Relaxed crystal structures

Rh2Ge (Pnma), relaxed in PBE:
{"group": "Pnma", "cell": {"a": 5.519, "b": 4.05, "c": 7.649}, "sites": [["Rh", "4c", 0.0295, 0.25, 0.2049], ["Rh", "4c", 0.1627, 0.25, 0.5695], ["Ge", "4c", 0.2131, 0.25, 0.8957]]}

ScCrSi (Pnma), relaxed in PBE:
{"group": "Pnma", "cell": {"a": 6.803, "b": 3.485, "c": 7.866}, "sites": [["Sc", "4c", 0.0448, 0.25, 0.1664], ["Cr", "4c", 0.1138, 0.25, 0.5517], ["Si", "4c", 0.2591, 0.25, 0.8632]]}
